Relaxed structures from a DFT study of an adlayer of Me-amd on Ni/Si-terminated NiSi(010) (axes b < a < c)

They can include metastable forms and reference structures, such as a clean host or a free molecule. Learned potentials proposed many of the starting structures, and made any amorphous part.

A slab (C4H9N2Ni60Si60), relaxed in rev-vdW-DF2 with the first 48 atoms held:
135
Lattice="15.2252 0 0 -4.7476 11.3801 0 0 0 25" pbc="T T F"
Ni 6.304 1.151 6
Ni 13.917 1.151 6
Ni 0.941 2.584 6
Ni 8.554 2.584 6
Si 3.21 2.788 6
Si 10.822 2.788 6
Si -1.292 3.429 6
Si 6.32 3.429 6
Ni 2.184 4.944 6
Ni 9.797 4.944 6
Ni 4.434 6.378 6
Ni 12.046 6.378 6
Si -0.91 6.582 6
Si 6.702 6.582 6
Si 2.2 7.222 6
Si 9.813 7.222 6
Ni -1.936 8.738 6
Ni 5.677 8.738 6
Ni 0.314 10.171 6
Ni 7.926 10.171 6
Si 2.582 10.375 6
Si 10.195 10.375 6
Si -1.92 11.015 6
Si 5.693 11.015 6
Si 4.785 0.365 7.682
Si 12.397 0.365 7.682
Si 0.283 1.005 7.682
Si 7.895 1.005 7.682
Ni 2.552 1.209 7.682
Ni 10.164 1.209 7.682
Ni 4.801 2.643 7.682
Ni 12.414 2.643 7.682
Si 0.665 4.158 7.682
Si 8.277 4.158 7.682
Si 3.775 4.798 7.682
Si 11.388 4.798 7.682
Ni -1.569 5.003 7.682
Ni 6.044 5.003 7.682
Ni 0.681 6.436 7.682
Ni 8.294 6.436 7.682
Si 4.157 7.952 7.682
Si 11.77 7.952 7.682
Si -0.345 8.592 7.682
Si 7.268 8.592 7.682
Ni 1.924 8.796 7.682
Ni 9.537 8.796 7.682
Ni -3.439 10.229 7.682
Ni 4.174 10.229 7.682
Si 3.176 2.819 9.326
Si 6.335 3.39 9.319
Si 6.657 6.617 9.308
Si 9.846 7.172 9.307
Ni -1.923 8.712 9.348
Ni 7.893 10.174 9.341
Si 10.157 10.401 9.305
Si -1.876 10.985 9.309
Ni 6.315 1.121 9.358
Ni 13.888 1.159 9.376
Ni 0.908 2.605 9.402
Ni 8.569 2.559 9.377
Si 10.841 2.743 9.392
Si -1.322 3.438 9.381
Ni 9.818 4.903 9.396
Ni 2.155 4.955 9.361
Ni 12.064 6.347 9.362
Ni 4.4 6.386 9.352
Si -0.898 6.562 9.375
Si 2.176 7.232 9.376
Ni 5.645 8.754 9.354
Ni 0.329 10.152 9.36
Si 2.596 10.349 9.377
Si 5.665 11.04 9.396
Ni 2.577 1.196 10.944
Ni 6.033 5.003 10.926
Ni 8.265 6.461 10.929
Ni 9.535 8.777 10.897
Ni -3.43 10.228 10.908
Si 4.777 0.385 11.021
Si 0.326 0.933 10.98
Ni 4.781 2.66 10.967
Si 8.213 4.194 10.981
Si 3.781 4.791 11.013
Si 11.739 7.973 10.989
Si 7.269 8.573 11.002
Si 12.399 0.337 11.07
Si 7.917 0.996 11.068
Ni 12.392 2.633 11.134
Si 0.65 4.196 11.1
Si 11.424 4.79 11.087
Ni -1.549 4.979 11.119
Ni 0.652 6.467 11.097
Si 4.17 7.948 11.078
Si -0.348 8.635 11.079
Ni 1.937 8.772 11.096
Ni 4.156 10.228 11.099
Ni 10.202 1.174 11.182
Ni 13.988 0.964 12.53
Ni 0.939 2.491 12.497
Ni 8.48 2.632 12.524
Ni 9.699 4.99 12.484
Ni 6.252 1.196 12.56
Si 3.201 2.805 12.65
Ni 2.211 4.873 12.59
Ni 4.471 6.298 12.58
Ni 11.938 6.426 12.567
Si -1.069 6.754 12.622
Si 9.806 7.28 12.643
Ni 5.718 8.625 12.602
Ni -2.056 8.811 12.568
Ni 7.998 10.057 12.564
Ni 0.234 10.21 12.601
Si 10.747 2.925 12.73
Si -1.264 3.227 12.695
Si 6.345 3.485 12.661
Si 6.743 6.565 12.667
Si 2.326 7.126 12.69
Si 10.288 10.295 12.673
Si 2.474 10.49 12.687
Si 5.839 10.862 12.705
Si -1.9 11.077 12.677
N 13.467 3.663 14.422
N 11.296 2.735 14.492
H -0.033 4.853 14.464
H 9.333 2.022 14.699
C 12.411 3.176 15.099
C -0.683 4.33 15.18
C 10.212 2.203 15.339
H -0.054 3.609 15.725
H 10.494 1.24 15.792
H -1.092 5.08 15.871
H 9.913 2.919 16.118
C 12.461 3.14 16.602
H 12.021 2.211 16.981
H 13.483 3.209 16.979
H 11.88 3.976 17.026

A slab (C4H9N2Ni60Si60), relaxed in rev-vdW-DF2 with the first 48 atoms held:
135
Lattice="15.2252 0 0 -4.7476 11.3801 0 0 0 25" pbc="T T F"
Ni 6.304 1.151 6
Ni 13.917 1.151 6
Ni 0.941 2.584 6
Ni 8.554 2.584 6
Si 3.21 2.788 6
Si 10.822 2.788 6
Si -1.292 3.429 6
Si 6.32 3.429 6
Ni 2.184 4.944 6
Ni 9.797 4.944 6
Ni 4.434 6.378 6
Ni 12.046 6.378 6
Si -0.91 6.582 6
Si 6.702 6.582 6
Si 2.2 7.222 6
Si 9.813 7.222 6
Ni -1.936 8.738 6
Ni 5.677 8.738 6
Ni 0.314 10.171 6
Ni 7.926 10.171 6
Si 2.582 10.375 6
Si 10.195 10.375 6
Si -1.92 11.015 6
Si 5.693 11.015 6
Si 4.785 0.365 7.682
Si 12.397 0.365 7.682
Si 0.283 1.005 7.682
Si 7.895 1.005 7.682
Ni 2.552 1.209 7.682
Ni 10.164 1.209 7.682
Ni 4.801 2.643 7.682
Ni 12.414 2.643 7.682
Si 0.665 4.158 7.682
Si 8.277 4.158 7.682
Si 3.775 4.798 7.682
Si 11.388 4.798 7.682
Ni -1.569 5.003 7.682
Ni 6.044 5.003 7.682
Ni 0.681 6.436 7.682
Ni 8.294 6.436 7.682
Si 4.157 7.952 7.682
Si 11.77 7.952 7.682
Si -0.345 8.592 7.682
Si 7.268 8.592 7.682
Ni 1.924 8.796 7.682
Ni 9.537 8.796 7.682
Ni -3.439 10.229 7.682
Ni 4.174 10.229 7.682
Si 3.176 2.819 9.326
Si 6.335 3.39 9.319
Si 6.657 6.617 9.308
Si 9.846 7.172 9.306
Ni -1.923 8.712 9.348
Ni 7.893 10.174 9.341
Si 10.157 10.401 9.305
Si -1.876 10.985 9.309
Ni 6.315 1.121 9.358
Ni 13.888 1.159 9.376
Ni 0.908 2.605 9.402
Ni 8.569 2.559 9.377
Si 10.841 2.743 9.392
Si -1.322 3.438 9.381
Ni 9.818 4.903 9.396
Ni 2.155 4.955 9.361
Ni 12.064 6.347 9.362
Ni 4.4 6.386 9.352
Si -0.898 6.562 9.375
Si 2.175 7.232 9.376
Ni 5.645 8.754 9.354
Ni 0.329 10.152 9.36
Si 2.596 10.349 9.377
Si 5.665 11.04 9.396
Ni 2.577 1.196 10.944
Ni 6.033 5.003 10.926
Ni 8.265 6.461 10.929
Ni 9.536 8.777 10.897
Ni -3.43 10.228 10.907
Si 4.777 0.385 11.021
Si 0.326 0.933 10.98
Ni 4.781 2.66 10.967
Si 8.213 4.193 10.981
Si 3.781 4.791 11.013
Si 11.739 7.973 10.989
Si 7.269 8.572 11.002
Si 12.399 0.337 11.07
Si 7.917 0.996 11.068
Ni 12.392 2.633 11.134
Si 0.65 4.196 11.1
Si 11.423 4.79 11.088
Ni -1.549 4.979 11.119
Ni 0.652 6.467 11.098
Si 4.17 7.948 11.078
Si -0.348 8.635 11.079
Ni 1.937 8.772 11.096
Ni 4.155 10.228 11.099
Ni 10.202 1.174 11.182
Ni 13.988 0.964 12.53
Ni 0.939 2.491 12.497
Ni 8.48 2.632 12.524
Ni 9.699 4.99 12.485
Ni 6.252 1.196 12.56
Si 3.201 2.805 12.65
Ni 2.211 4.873 12.59
Ni 4.471 6.298 12.58
Ni 11.938 6.426 12.567
Si -1.069 6.754 12.622
Si 9.806 7.28 12.643
Ni 5.719 8.624 12.602
Ni -2.057 8.811 12.568
Ni 7.999 10.057 12.563
Ni 0.234 10.21 12.601
Si 10.746 2.924 12.73
Si -1.265 3.227 12.695
Si 6.345 3.485 12.661
Si 6.744 6.565 12.667
Si 2.326 7.126 12.691
Si 10.289 10.295 12.673
Si 2.474 10.49 12.687
Si 5.839 10.861 12.704
Si -1.9 11.078 12.677
N 13.466 3.659 14.424
N 11.296 2.729 14.491
H -0.036 4.853 14.468
H 9.333 2.014 14.698
C 12.411 3.169 15.099
C -0.685 4.327 15.182
C 10.215 2.19 15.336
H -0.054 3.605 15.725
H 10.499 1.223 15.78
H -1.095 5.073 15.876
H 9.918 2.898 16.123
C 12.461 3.122 16.602
H 12.043 2.179 16.971
H 13.482 3.212 16.981
H 11.86 3.94 17.034

A slab (C8H18N4Ni60Si60), relaxed in rev-vdW-DF2 with the first 48 atoms held:
150
Lattice="15.2252 0 0 -4.7476 11.3801 0 0 0 25" pbc="T T F"
Ni 6.304 1.151 6
Ni 13.917 1.151 6
Ni 0.941 2.584 6
Ni 8.554 2.584 6
Si 3.21 2.788 6
Si 10.822 2.788 6
Si -1.292 3.429 6
Si 6.32 3.429 6
Ni 2.184 4.944 6
Ni 9.797 4.944 6
Ni 4.434 6.378 6
Ni 12.046 6.378 6
Si -0.91 6.582 6
Si 6.702 6.582 6
Si 2.2 7.222 6
Si 9.813 7.222 6
Ni -1.936 8.738 6
Ni 5.677 8.738 6
Ni 0.314 10.171 6
Ni 7.926 10.171 6
Si 2.582 10.375 6
Si 10.195 10.375 6
Si -1.92 11.015 6
Si 5.693 11.015 6
Si 4.785 0.365 7.682
Si 12.397 0.365 7.682
Si 0.283 1.005 7.682
Si 7.895 1.005 7.682
Ni 2.552 1.209 7.682
Ni 10.164 1.209 7.682
Ni 4.801 2.643 7.682
Ni 12.414 2.643 7.682
Si 0.665 4.158 7.682
Si 8.277 4.158 7.682
Si 3.775 4.798 7.682
Si 11.388 4.798 7.682
Ni -1.569 5.003 7.682
Ni 6.044 5.003 7.682
Ni 0.681 6.436 7.682
Ni 8.294 6.436 7.682
Si 4.157 7.952 7.682
Si 11.77 7.952 7.682
Si -0.345 8.592 7.682
Si 7.268 8.592 7.682
Ni 1.924 8.796 7.682
Ni 9.537 8.796 7.682
Ni -3.439 10.229 7.682
Ni 4.174 10.229 7.682
Ni 13.904 1.142 9.34
Si 10.818 2.796 9.349
Si -1.309 3.415 9.343
Ni 9.791 4.941 9.341
Ni 12.043 6.369 9.346
Si 6.686 6.58 9.347
Si 9.832 7.218 9.337
Ni -1.952 8.729 9.332
Ni 7.923 10.167 9.349
Si 10.176 10.378 9.329
Si 5.698 11.006 9.347
Ni 6.303 1.129 9.404
Ni 0.932 2.579 9.371
Ni 8.552 2.583 9.39
Si 3.204 2.764 9.366
Si 6.318 3.408 9.356
Ni 2.181 4.935 9.405
Ni 4.421 6.382 9.402
Si -0.908 6.585 9.362
Si 2.173 7.216 9.374
Ni 5.673 8.736 9.36
Ni 0.303 10.151 9.367
Si 2.578 10.348 9.366
Si -1.932 11.019 9.358
Si 4.701 0.365 11.001
Si 12.441 0.382 11.048
Si 7.97 0.948 11.012
Si 0.28 0.981 11.02
Ni 10.22 1.199 11.024
Ni 12.394 2.664 11.032
Si 0.579 4.199 10.998
Si 8.28 4.203 11.038
Si 3.84 4.74 11.013
Si 11.375 4.803 11.038
Ni -1.6 5.003 11.005
Ni 8.303 6.458 10.979
Si 11.767 7.944 11.033
Si 4.133 8.01 11.042
Si -0.393 8.567 11.035
Si 7.32 8.607 11.023
Ni 9.578 8.786 11.016
Ni -3.463 10.226 10.982
Ni 2.549 1.194 11.102
Ni 4.787 2.632 11.085
Ni 6.092 4.969 11.058
Ni 0.627 6.477 11.121
Ni 1.904 8.762 11.091
Ni 4.18 10.247 11.07
Ni 6.298 1.015 12.432
Ni 2.156 4.914 12.431
Ni 0.895 2.596 12.493
Ni 8.522 2.552 12.484
Ni 4.432 6.348 12.454
Ni 5.69 8.73 12.538
Ni 0.181 10.154 12.507
Ni 13.934 1.142 12.593
Ni 9.768 4.932 12.587
Ni 11.967 6.355 12.599
Si 6.665 6.694 12.591
Ni -2 8.691 12.601
Ni 7.984 10.141 12.584
Si 5.865 10.966 12.627
Si 3.164 2.878 12.695
Si 10.768 2.866 12.682
Si 6.336 3.268 12.659
Si -1.244 3.424 12.696
Si -1.027 6.609 12.713
Si 2.307 7.175 12.692
Si 9.835 7.209 12.689
Si 2.451 10.315 12.67
Si 10.232 10.46 12.705
Si -1.951 10.948 12.725
N 5.842 3.643 14.412
N 2.868 9.873 14.424
H 8.63 0.326 14.485
N 3.685 2.686 14.472
H 7.547 4.859 14.495
N 2.077 7.655 14.475
H 1.696 2.055 14.686
H 1.565 5.632 14.652
C 4.802 3.113 15.08
C 2.435 8.791 15.093
C 6.915 4.286 15.188
C 3.413 11.006 15.191
C 2.595 2.165 15.315
C 1.639 6.521 15.303
H 7.368 0.181 15.723
H 2.836 1.168 15.718
H 7.568 3.549 15.685
H 0.641 6.697 15.736
H 6.505 4.989 15.927
H 4.184 10.673 15.9
H 2.346 2.856 16.134
H 2.364 6.294 16.101
C 4.88 3.005 16.581
C 2.366 8.836 16.596
H 4.419 2.071 16.925
H 5.914 3.027 16.934
H 1.473 8.314 16.958
H 3.245 8.335 17.038
H 2.338 9.861 16.972
H 4.338 3.835 17.065

A slab (C8H18N4Ni60Si60), relaxed in rev-vdW-DF2 with the first 48 atoms held:
150
Lattice="15.2252 0 0 -4.7476 11.3801 0 0 0 25" pbc="T T F"
Ni 6.304 1.151 6
Ni 13.917 1.151 6
Ni 0.941 2.584 6
Ni 8.554 2.584 6
Si 3.21 2.788 6
Si 10.822 2.788 6
Si -1.292 3.429 6
Si 6.32 3.429 6
Ni 2.184 4.944 6
Ni 9.797 4.944 6
Ni 4.434 6.378 6
Ni 12.046 6.378 6
Si -0.91 6.582 6
Si 6.702 6.582 6
Si 2.2 7.222 6
Si 9.813 7.222 6
Ni -1.936 8.738 6
Ni 5.677 8.738 6
Ni 0.314 10.171 6
Ni 7.926 10.171 6
Si 2.582 10.375 6
Si 10.195 10.375 6
Si -1.92 11.015 6
Si 5.693 11.015 6
Si 4.785 0.365 7.682
Si 12.397 0.365 7.682
Si 0.283 1.005 7.682
Si 7.895 1.005 7.682
Ni 2.552 1.209 7.682
Ni 10.164 1.209 7.682
Ni 4.801 2.643 7.682
Ni 12.414 2.643 7.682
Si 0.665 4.158 7.682
Si 8.277 4.158 7.682
Si 3.775 4.798 7.682
Si 11.388 4.798 7.682
Ni -1.569 5.003 7.682
Ni 6.044 5.003 7.682
Ni 0.681 6.436 7.682
Ni 8.294 6.436 7.682
Si 4.157 7.952 7.682
Si 11.77 7.952 7.682
Si -0.345 8.592 7.682
Si 7.268 8.592 7.682
Ni 1.924 8.796 7.682
Ni 9.537 8.796 7.682
Ni -3.439 10.229 7.682
Ni 4.174 10.229 7.682
Si 3.143 2.849 9.281
Si 6.377 3.354 9.28
Si 6.623 6.647 9.273
Si 9.887 7.146 9.266
Ni -1.916 8.687 9.33
Ni 7.876 10.186 9.339
Si 10.124 10.438 9.257
Si -1.848 10.96 9.263
Ni 6.347 1.087 9.407
Ni 13.864 1.178 9.377
Ni 8.593 2.534 9.384
Ni 0.873 2.627 9.401
Si 10.862 2.726 9.408
Si -1.348 3.461 9.399
Ni 9.838 4.882 9.39
Ni 2.128 4.975 9.389
Ni 12.089 6.33 9.363
Ni 4.368 6.411 9.389
Si -0.86 6.541 9.419
Si 2.13 7.252 9.412
Ni 5.628 8.775 9.36
Ni 0.343 10.125 9.382
Si 2.617 10.323 9.398
Si 5.657 11.062 9.414
Ni 2.556 1.213 10.832
Ni 6.052 4.99 10.829
Ni 8.276 6.457 10.815
Ni 9.552 8.78 10.793
Ni -3.438 10.235 10.783
Si 0.318 0.925 10.949
Ni 4.79 2.653 10.872
Si 8.218 4.196 10.947
Si 4.707 0.397 10.963
Si 3.806 4.744 10.959
Si 11.731 7.976 10.957
Si 7.298 8.558 10.962
Si 12.45 0.322 11.115
Si 7.957 0.974 11.128
Si 0.629 4.196 11.14
Si 11.406 4.822 11.129
Si 4.163 7.982 11.116
Si -0.411 8.623 11.109
Ni 10.236 1.161 11.242
Ni 12.386 2.631 11.174
Ni -1.564 4.986 11.169
Ni 1.904 8.764 11.172
Ni 4.17 10.238 11.153
Ni 0.613 6.49 11.253
Ni 6.194 1.196 12.47
Ni 1.004 2.438 12.487
Ni 8.462 2.667 12.519
Ni 2.262 4.856 12.534
Ni 9.629 5.063 12.486
Ni 4.534 6.247 12.475
Ni 14.063 0.895 12.577
Si 3.274 2.782 12.632
Si 6.31 3.501 12.609
Si 6.826 6.494 12.625
Ni 11.844 6.494 12.598
Si 9.7 7.383 12.631
Ni 5.793 8.563 12.588
Ni -2.185 8.915 12.58
Ni 8.133 9.959 12.565
Ni 0.082 10.263 12.555
Si 10.718 2.983 12.739
Si -1.229 3.163 12.694
Si -1.177 6.816 12.708
Si 2.385 7.14 12.743
Si 10.447 10.233 12.669
Si 2.343 10.414 12.682
Si 5.964 10.782 12.694
Si -2.018 11.214 12.686
H 8.551 0.456 14.391
N 13.527 3.64 14.418
H 0.086 4.71 14.403
N 2.849 9.987 14.409
N 11.272 2.931 14.522
N 2.285 7.693 14.525
H 9.229 2.56 14.782
H 2.07 5.63 14.794
C 12.426 3.294 15.104
C -0.585 4.263 15.148
C 2.565 8.872 15.102
C 3.388 11.145 15.136
C 10.134 2.638 15.409
C 2.064 6.542 15.416
H 7.354 0.31 15.692
H 0.003 3.526 15.721
H -0.945 5.064 15.809
H 4.201 10.844 15.814
H 10.271 1.683 15.941
H 1.091 6.608 15.928
H 9.956 3.45 16.129
H 2.873 6.433 16.153
C 12.48 3.34 16.61
C 2.586 8.942 16.608
H 11.912 2.512 17.047
H 13.507 3.276 16.978
H 12.039 4.279 16.985
H 1.794 8.319 17.038
H 3.548 8.574 17.002
H 2.442 9.965 16.964

A slab (C8H18N4Ni60Si60), relaxed in rev-vdW-DF2 with the first 48 atoms held:
150
Lattice="15.2252 0 0 -4.7476 11.3801 0 0 0 25" pbc="T T F"
Ni 6.304 1.151 6
Ni 13.917 1.151 6
Ni 0.941 2.584 6
Ni 8.554 2.584 6
Si 3.21 2.788 6
Si 10.822 2.788 6
Si -1.292 3.429 6
Si 6.32 3.429 6
Ni 2.184 4.944 6
Ni 9.797 4.944 6
Ni 4.434 6.378 6
Ni 12.046 6.378 6
Si -0.91 6.582 6
Si 6.702 6.582 6
Si 2.2 7.222 6
Si 9.813 7.222 6
Ni -1.936 8.738 6
Ni 5.677 8.738 6
Ni 0.314 10.171 6
Ni 7.926 10.171 6
Si 2.582 10.375 6
Si 10.195 10.375 6
Si -1.92 11.015 6
Si 5.693 11.015 6
Si 4.785 0.365 7.682
Si 12.397 0.365 7.682
Si 0.283 1.005 7.682
Si 7.895 1.005 7.682
Ni 2.552 1.209 7.682
Ni 10.164 1.209 7.682
Ni 4.801 2.643 7.682
Ni 12.414 2.643 7.682
Si 0.665 4.158 7.682
Si 8.277 4.158 7.682
Si 3.775 4.798 7.682
Si 11.388 4.798 7.682
Ni -1.569 5.003 7.682
Ni 6.044 5.003 7.682
Ni 0.681 6.436 7.682
Ni 8.294 6.436 7.682
Si 4.157 7.952 7.682
Si 11.77 7.952 7.682
Si -0.345 8.592 7.682
Si 7.268 8.592 7.682
Ni 1.924 8.796 7.682
Ni 9.537 8.796 7.682
Ni -3.439 10.229 7.682
Ni 4.174 10.229 7.682
Si -0.93 6.586 9.341
Si 6.683 6.586 9.341
Si 2.205 7.196 9.333
Si 9.818 7.196 9.333
Ni -1.947 8.74 9.336
Ni 5.666 8.74 9.336
Ni 0.304 10.165 9.335
Ni 7.917 10.165 9.335
Si 2.572 10.375 9.334
Si 10.184 10.375 9.334
Ni 6.295 1.143 9.377
Ni 13.907 1.143 9.377
Ni 0.934 2.584 9.406
Ni 8.546 2.584 9.406
Si 3.21 2.765 9.375
Si 10.822 2.765 9.375
Si -1.315 3.42 9.365
Si 6.297 3.42 9.365
Ni 2.187 4.923 9.398
Ni 9.8 4.923 9.398
Ni 4.43 6.361 9.353
Ni 12.043 6.361 9.353
Si -1.912 11.028 9.361
Si 5.701 11.028 9.36
Si 4.781 0.341 11.043
Si 12.393 0.341 11.043
Si 0.342 0.93 11.003
Si 7.954 0.93 11.003
Si 0.6 4.214 11.025
Si 8.213 4.215 11.025
Ni 0.649 6.483 11.007
Ni 8.261 6.483 11.007
Si 4.133 7.965 11.011
Si 11.746 7.965 11.012
Si -0.355 8.619 11.024
Si 7.258 8.619 11.024
Ni 1.923 8.78 10.967
Ni 9.535 8.78 10.967
Ni -3.425 10.218 10.99
Ni 4.188 10.218 10.99
Ni 2.601 1.186 11.125
Ni 10.213 1.186 11.124
Ni 4.775 2.639 11.1
Ni 12.387 2.639 11.1
Si 3.815 4.794 11.052
Si 11.428 4.794 11.052
Ni -1.564 4.992 11.072
Ni 6.049 4.992 11.072
Ni 6.349 1.015 12.502
Ni 13.962 1.015 12.502
Ni 0.882 2.567 12.466
Ni 8.494 2.567 12.465
Ni 2.134 4.962 12.477
Ni 9.747 4.963 12.477
Ni 4.379 6.392 12.563
Ni 11.992 6.392 12.564
Si -0.995 6.703 12.605
Si 6.617 6.704 12.604
Ni -1.992 8.725 12.578
Ni 5.62 8.725 12.577
Ni 0.327 10.117 12.586
Ni 7.939 10.117 12.586
Si 3.143 2.907 12.699
Si 10.755 2.907 12.698
Si -1.304 3.276 12.674
Si 6.309 3.276 12.674
Si 2.25 7.235 12.671
Si 9.863 7.235 12.671
Si 2.604 10.338 12.699
Si 10.216 10.338 12.699
Si -1.824 10.943 12.705
Si 5.788 10.944 12.705
N 5.813 3.684 14.418
N 13.423 3.679 14.419
N 3.673 2.695 14.471
N 11.283 2.692 14.47
H -0.062 4.847 14.479
H 7.562 4.84 14.471
H 1.731 1.931 14.657
H 9.332 1.95 14.656
C 4.767 3.169 15.087
C 12.379 3.159 15.087
C -0.747 4.36 15.188
C 6.869 4.368 15.183
C 2.603 2.123 15.304
C 10.21 2.124 15.301
H 2.908 1.159 15.741
H 10.503 1.151 15.727
H -0.148 3.65 15.782
H 7.459 3.662 15.79
H -1.169 5.137 15.842
H 6.45 5.158 15.823
H 2.289 2.817 16.099
H 9.907 2.813 16.105
C 4.795 3.14 16.593
C 12.416 3.113 16.592
H 4.425 2.177 16.965
H 12.023 2.157 16.957
H 13.428 3.235 16.982
H 5.8 3.294 16.99
H 4.14 3.926 17.003
H 11.786 3.913 17.016

A slab (C8H18N4Ni60Si60), relaxed in rev-vdW-DF2 with the first 48 atoms held:
150
Lattice="15.2252 0 0 -4.7476 11.3801 0 0 0 25" pbc="T T F"
Ni 6.304 1.151 6
Ni 13.917 1.151 6
Ni 0.941 2.584 6
Ni 8.554 2.584 6
Si 3.21 2.788 6
Si 10.822 2.788 6
Si -1.292 3.429 6
Si 6.32 3.429 6
Ni 2.184 4.944 6
Ni 9.797 4.944 6
Ni 4.434 6.378 6
Ni 12.046 6.378 6
Si -0.91 6.582 6
Si 6.702 6.582 6
Si 2.2 7.222 6
Si 9.813 7.222 6
Ni -1.936 8.738 6
Ni 5.677 8.738 6
Ni 0.314 10.171 6
Ni 7.926 10.171 6
Si 2.582 10.375 6
Si 10.195 10.375 6
Si -1.92 11.015 6
Si 5.693 11.015 6
Si 4.785 0.365 7.682
Si 12.397 0.365 7.682
Si 0.283 1.005 7.682
Si 7.895 1.005 7.682
Ni 2.552 1.209 7.682
Ni 10.164 1.209 7.682
Ni 4.801 2.643 7.682
Ni 12.414 2.643 7.682
Si 0.665 4.158 7.682
Si 8.277 4.158 7.682
Si 3.775 4.798 7.682
Si 11.388 4.798 7.682
Ni -1.569 5.003 7.682
Ni 6.044 5.003 7.682
Ni 0.681 6.436 7.682
Ni 8.294 6.436 7.682
Si 4.157 7.952 7.682
Si 11.77 7.952 7.682
Si -0.345 8.592 7.682
Si 7.268 8.592 7.682
Ni 1.924 8.796 7.682
Ni 9.537 8.796 7.682
Ni -3.439 10.229 7.682
Ni 4.174 10.229 7.682
Ni 6.289 1.141 9.334
Si 3.192 2.785 9.34
Si -1.294 3.396 9.339
Si 6.316 3.414 9.331
Ni 2.175 4.937 9.334
Ni 4.421 6.375 9.342
Ni 12.044 6.366 9.333
Si -0.915 6.588 9.331
Si 6.684 6.584 9.332
Si 2.211 7.213 9.334
Ni 13.927 1.129 9.413
Ni 0.942 2.567 9.357
Ni 8.544 2.567 9.368
Si 10.809 2.779 9.361
Ni 9.795 4.933 9.383
Si 9.823 7.226 9.364
Ni -1.946 8.734 9.371
Ni 5.665 8.739 9.375
Ni 0.306 10.174 9.391
Ni 7.919 10.175 9.403
Si 10.199 10.346 9.38
Si 2.59 10.376 9.371
Si -1.929 11.013 9.368
Si 5.657 11.016 9.377
Si 4.784 0.405 11.044
Si 12.323 0.429 11.019
Si 0.365 0.987 11.05
Si 7.857 0.993 11.038
Ni 4.777 2.674 10.985
Si 0.679 4.184 11.014
Si 8.192 4.174 10.997
Si 3.761 4.827 11.03
Si 11.421 4.794 11.033
Ni -1.546 4.991 10.96
Ni 6.024 5.004 10.984
Ni 0.698 6.437 10.987
Ni 8.291 6.427 10.999
Si 11.769 7.928 11.036
Si 4.134 7.962 11.032
Si -0.306 8.521 11.003
Si 7.319 8.523 10.998
Ni 1.944 8.783 11.02
Ni 2.602 1.192 11.09
Ni 10.132 1.195 11.1
Ni 12.375 2.687 11.072
Ni 9.59 8.756 11.118
Ni -3.443 10.216 11.095
Ni 4.131 10.26 11.131
Ni 13.896 1.146 12.448
Ni 7.901 10.149 12.434
Ni 0.954 2.592 12.549
Ni 8.404 2.598 12.519
Ni 9.749 4.862 12.487
Ni -1.901 8.593 12.519
Ni 5.694 8.689 12.492
Ni 0.243 10.123 12.498
Ni 6.25 1.161 12.591
Si 3.187 2.934 12.635
Si -1.159 3.4 12.596
Ni 2.149 4.967 12.591
Ni 12.063 6.322 12.568
Ni 4.42 6.368 12.575
Si 10.665 2.761 12.681
Si 6.292 3.457 12.714
Si -0.882 6.546 12.701
Si 6.682 6.617 12.686
Si 9.899 7.092 12.682
Si 2.271 7.222 12.705
Si 2.457 10.45 12.702
Si 10.149 10.477 12.688
Si -1.93 10.861 12.688
Si 5.781 10.973 12.704
N 11.096 2.299 14.428
N -2.436 11.239 14.435
N 10.298 0.082 14.483
H 4.02 1.068 14.531
H 12.173 4.095 14.506
N 10.645 10.262 14.467
H 8.668 9.589 14.633
H 5.039 9.438 14.679
C 10.645 1.224 15.096
C -3.478 10.702 15.093
C 3.38 0.5 15.221
C 11.652 3.422 15.201
C 9.549 9.72 15.286
C 5.093 10.337 15.315
H 10.864 4.013 15.697
H 9.802 8.731 15.699
H 4.082 10.517 15.716
H -0.725 11.138 15.724
H 12.387 3.07 15.94
H 2.965 1.207 15.952
H 5.794 10.123 16.136
H 9.266 10.41 16.097
C 10.53 1.288 16.597
C -3.422 10.603 16.595
H 9.624 0.774 16.935
H -3.886 9.672 16.938
H 10.49 2.32 16.955
H -2.393 10.626 16.963
H 0.778 0.06 17.06
H 11.39 0.791 17.078
